Relaxed structures: P-3m1 La2O3(0001) on Ibam Ba2ZnSb2(110)

8 cells of La2O3(0001) on 2 of Ba2ZnSb2(110), with [1-100] along [001]; the film is strained by +2.5% and +1.3% in the plane and −2.4% along its normal. The learned potential PET-MAD placed the film on the substrate, for up to three pairs of terminations. DFT then relaxed up to 6 Å on each side of the interface, with the rest of the substrate held and the rest of the film rigid, and the same atoms of each slab alone.

The interface (32 Ba, 48 La, 72 O, 32 Sb and 16 Zn atoms), relaxed in r2SCAN+rVV10:
200
Lattice="6.9684 0 0 0 15.8998 0 0 0 56" pbc="T T F"
Ba 6.966 1.152 6.788
Ba 3.482 9.102 6.788
Sb 3.483 1.132 7.349
Sb 6.967 9.081 7.349
Ba 3.484 4.507 8.418
Ba 0 12.457 8.418
Sb 6.966 3.837 8.761
Sb 3.482 11.787 8.761
Zn 1.801 1.826 9.415
Zn 5.162 1.827 9.416
Zn 1.678 9.777 9.416
Zn 5.285 9.776 9.415
Sb 3.483 7.713 9.955
Sb 6.967 15.663 9.955
Ba -0.001 7.015 10.321
Ba 3.484 14.965 10.321
Sb 3.483 2.556 11.422
Sb 6.968 10.506 11.422
Ba 0 2.603 12.142
Ba 3.484 10.553 12.142
Ba 3.484 5.77 12.994
Ba 0 13.72 12.994
Sb 0 5.804 13.751
Sb 3.484 13.754 13.751
Ba 3.484 1.277 14.751
Ba 0 9.227 14.751
Sb 0 0.645 15.169
Sb 3.484 8.595 15.169
Zn 1.742 6.529 15.779
Zn 5.226 6.529 15.779
Zn 1.742 14.479 15.779
Zn 5.226 14.479 15.779
Sb 3.484 4.463 16.389
Sb 0 12.413 16.389
Ba 0 3.832 16.807
Ba 3.484 11.782 16.807
Sb 0 7.254 17.807
Sb 3.484 15.204 17.807
Ba 3.484 7.289 18.564
Ba 0 15.239 18.564
Ba 3.484 2.505 19.416
Ba 0 10.455 19.416
Sb 0 2.54 20.173
Sb 3.484 10.49 20.173
Ba 0 5.962 21.173
Ba 3.484 13.912 21.173
Sb 3.484 5.331 21.592
Sb 0 13.281 21.592
Zn 1.742 3.265 22.201
Zn 5.226 3.265 22.201
Zn 1.742 11.215 22.201
Zn 5.226 11.215 22.201
Sb 3.484 1.199 22.811
Sb 0 9.149 22.811
Ba 0 0.567 23.23
Ba 3.484 8.517 23.23
Sb 0 3.99 24.23
Sb 3.484 11.94 24.23
Ba 3.484 4.024 24.987
Ba 0 11.974 24.987
Ba 0 7.191 25.839
Ba 3.484 15.141 25.839
Sb 3.48 7.277 26.518
Sb 0.035 15.079 26.762
Ba 0.005 2.636 27.546
Sb 3.495 2.038 27.765
Ba 3.508 10.734 27.83
Sb 0.011 10.043 28.043
Zn 1.793 7.893 28.513
Zn 5.169 7.865 28.521
Zn 1.803 0.004 28.725
Zn 5.261 15.89 28.739
Sb 6.949 5.783 29.015
Ba 3.424 5.175 29.618
Sb 3.562 13.997 29.696
Ba 0.144 13.318 30.041
Sb 6.937 1.075 30.728
Sb 3.518 8.476 30.754
Ba 3.485 1.663 31.055
Ba 0.018 8.419 31.051
O 3.388 4.183 32.171
O 0.325 13.644 32.684
O 0.209 6.353 33
O 3.752 0.185 33.122
O 0.425 9.923 33.083
La 5.042 14.077 33.349
La 1.345 4.3 33.358
La 4.839 5.868 33.361
La 1.458 15.694 33.632
O 4.134 12.009 33.722
La 1.673 11.891 33.754
La 5.296 1.874 34.042
La 1.738 8.026 34.025
La 5.272 10.022 34.026
O 0.667 2.068 34.177
O 4.167 7.897 34.236
O 5.682 4.181 34.712
O 2.464 5.642 34.868
O 6.145 15.596 34.934
O 2.395 14.006 35.012
O 2.664 10.084 35.279
O 6.734 11.828 35.335
O 3.326 2.004 35.53
O 6.796 8.178 35.505
La 4.106 0.05 36.741
La 0.836 2.013 36.689
La 4.083 3.967 36.681
La 0.626 6.072 36.741
La 4.231 7.997 36.723
La 4.071 11.973 36.694
La 0.57 13.867 36.707
La 0.705 10.011 36.78
O 1.799 0.01 37.336
O 5.474 2.003 37.26
O 5.304 5.994 37.332
O 5.228 10.024 37.289
O 5.221 13.915 37.34
O 1.775 4.031 37.356
O 1.952 7.882 37.36
O 1.885 12.044 37.44
O 4.149 0.036 39.159
O 0.665 2.024 39.159
O 4.149 4.012 39.159
O 0.665 5.999 39.159
O 4.149 7.987 39.159
O 0.665 9.974 39.159
O 4.149 11.961 39.159
O 0.665 13.949 39.159
La 1.84 0.036 39.785
La 5.325 2.024 39.785
La 1.84 4.011 39.785
La 5.325 5.999 39.785
La 1.84 7.986 39.785
La 5.325 9.974 39.785
La 1.84 11.961 39.785
La 5.325 13.949 39.785
O 6.475 0.035 41.234
O 2.991 2.023 41.234
O 6.475 4.01 41.234
O 2.991 5.998 41.234
O 6.475 7.985 41.234
O 2.991 9.973 41.234
O 6.475 11.96 41.234
O 2.991 13.947 41.234
La 4.146 0.036 42.683
La 0.662 2.024 42.683
La 4.146 4.011 42.683
La 0.662 5.999 42.683
La 4.146 7.986 42.683
La 0.662 9.974 42.683
La 4.146 11.961 42.683
La 0.662 13.949 42.683
O 1.835 0.036 43.311
O 5.319 2.023 43.311
O 1.835 4.011 43.311
O 5.319 5.998 43.311
O 1.835 7.986 43.311
O 5.319 9.973 43.311
O 1.835 11.961 43.311
O 5.319 13.948 43.311
O 4.143 0.038 45.073
O 0.658 2.026 45.073
O 4.143 4.013 45.073
O 0.658 6.001 45.073
O 4.143 7.988 45.073
O 0.658 9.976 45.073
O 4.143 11.963 45.073
O 0.658 13.951 45.073
La 1.829 0.035 45.717
La 5.314 2.022 45.717
La 1.829 4.01 45.717
La 5.314 5.997 45.717
La 1.829 7.985 45.717
La 5.314 9.972 45.717
La 1.829 11.96 45.717
La 5.314 13.947 45.717
O 6.458 0.043 47.163
O 2.974 2.03 47.163
O 6.458 4.018 47.163
O 2.974 6.005 47.163
O 6.458 7.993 47.163
O 2.974 9.98 47.163
O 6.458 11.968 47.163
O 2.974 13.955 47.163
La 4.104 0.033 48.663
La 0.62 2.021 48.663
La 4.104 4.008 48.663
La 0.62 5.996 48.663
La 4.104 7.983 48.663
La 0.62 9.971 48.663
La 4.104 11.958 48.663
La 0.62 13.946 48.663
O 1.791 0.034 49.245
O 5.275 2.022 49.245
O 1.791 4.009 49.245
O 5.275 5.997 49.245
O 1.791 7.984 49.245
O 5.275 9.972 49.245
O 1.791 11.959 49.245
O 5.275 13.947 49.245

The strained slab of P-3m1 La2O3(0001) alone (48 La and 72 O atoms), relaxed in r2SCAN+rVV10:
120
Lattice="6.9684 0 0 0 15.8998 0 0 0 30.24" pbc="T T F"
O 0.799 2.015 7.229
O 4.285 7.971 7.245
O 4.288 11.961 7.239
O 0.809 6 7.302
O 0.805 13.927 7.279
O 4.301 0.032 7.398
O 4.298 3.992 7.359
O 0.82 9.959 7.422
La 5.434 9.967 7.85
La 1.954 0.034 7.852
La 5.496 2.019 7.876
La 1.961 3.986 7.855
La 5.465 6.009 7.858
La 2.006 7.958 7.871
La 2.009 11.97 7.869
La 5.477 13.913 7.863
O 6.691 0.044 9.307
O 3.02 2.025 9.341
O 6.659 3.975 9.307
O 3.116 6.028 9.32
O 6.522 7.936 9.337
O 3.228 9.973 9.303
O 6.524 11.99 9.327
O 3.08 13.887 9.323
La 4.241 0.025 10.746
La 4.242 4.001 10.747
La 0.752 9.963 10.744
La 0.788 2.013 10.754
La 0.767 5.988 10.751
La 4.268 7.974 10.753
La 4.26 11.947 10.757
La 0.773 13.941 10.754
O 1.962 0.013 11.396
O 5.411 2.009 11.352
O 1.955 4.017 11.391
O 5.429 5.966 11.382
O 1.931 7.992 11.357
O 5.449 9.964 11.4
O 1.93 11.931 11.366
O 5.424 13.962 11.373
O 4.25 0.025 13.162
O 0.766 2.013 13.162
O 4.25 4 13.162
O 0.766 5.988 13.162
O 4.25 7.975 13.162
O 0.766 9.963 13.162
O 4.25 11.95 13.162
O 0.766 13.938 13.162
La 1.941 0.025 13.788
La 5.425 2.013 13.788
La 1.941 4 13.788
La 5.425 5.988 13.788
La 1.941 7.975 13.788
La 5.425 9.963 13.788
La 1.941 11.95 13.788
La 5.425 13.938 13.788
O 6.576 0.024 15.237
O 3.092 2.011 15.237
O 6.576 3.999 15.237
O 3.092 5.987 15.237
O 6.576 7.974 15.237
O 3.092 9.962 15.237
O 6.576 11.949 15.237
O 3.092 13.936 15.237
La 4.247 0.025 16.686
La 0.763 2.013 16.686
La 4.247 4 16.686
La 0.763 5.988 16.686
La 4.247 7.975 16.686
La 0.763 9.963 16.686
La 4.247 11.95 16.686
La 0.763 13.938 16.686
O 1.936 0.025 17.314
O 5.42 2.012 17.314
O 1.936 4 17.314
O 5.42 5.987 17.314
O 1.936 7.975 17.314
O 5.42 9.962 17.314
O 1.936 11.95 17.314
O 5.42 13.937 17.314
O 4.243 0.027 19.076
O 0.759 2.015 19.076
O 4.243 4.002 19.076
O 0.759 5.99 19.076
O 4.243 7.977 19.076
O 0.759 9.965 19.076
O 4.243 11.952 19.076
O 0.759 13.939 19.076
La 1.93 0.024 19.72
La 5.414 2.011 19.72
La 1.93 3.999 19.72
La 5.414 5.986 19.72
La 1.93 7.974 19.72
La 5.414 9.961 19.72
La 1.93 11.949 19.72
La 5.414 13.936 19.72
O 6.559 0.032 21.165
O 3.075 2.019 21.165
O 6.559 4.007 21.165
O 3.075 5.994 21.165
O 6.559 7.982 21.165
O 3.075 9.969 21.165
O 6.559 11.957 21.165
O 3.075 13.944 21.165
La 4.205 0.022 22.665
La 0.721 2.01 22.665
La 4.205 3.997 22.665
La 0.721 5.985 22.665
La 4.205 7.972 22.665
La 0.721 9.96 22.665
La 4.205 11.947 22.665
La 0.721 13.935 22.665
O 1.892 0.023 23.248
O 5.376 2.011 23.248
O 1.892 3.998 23.248
O 5.376 5.986 23.248
O 1.892 7.973 23.248
O 5.376 9.961 23.248
O 1.892 11.948 23.248
O 5.376 13.936 23.248
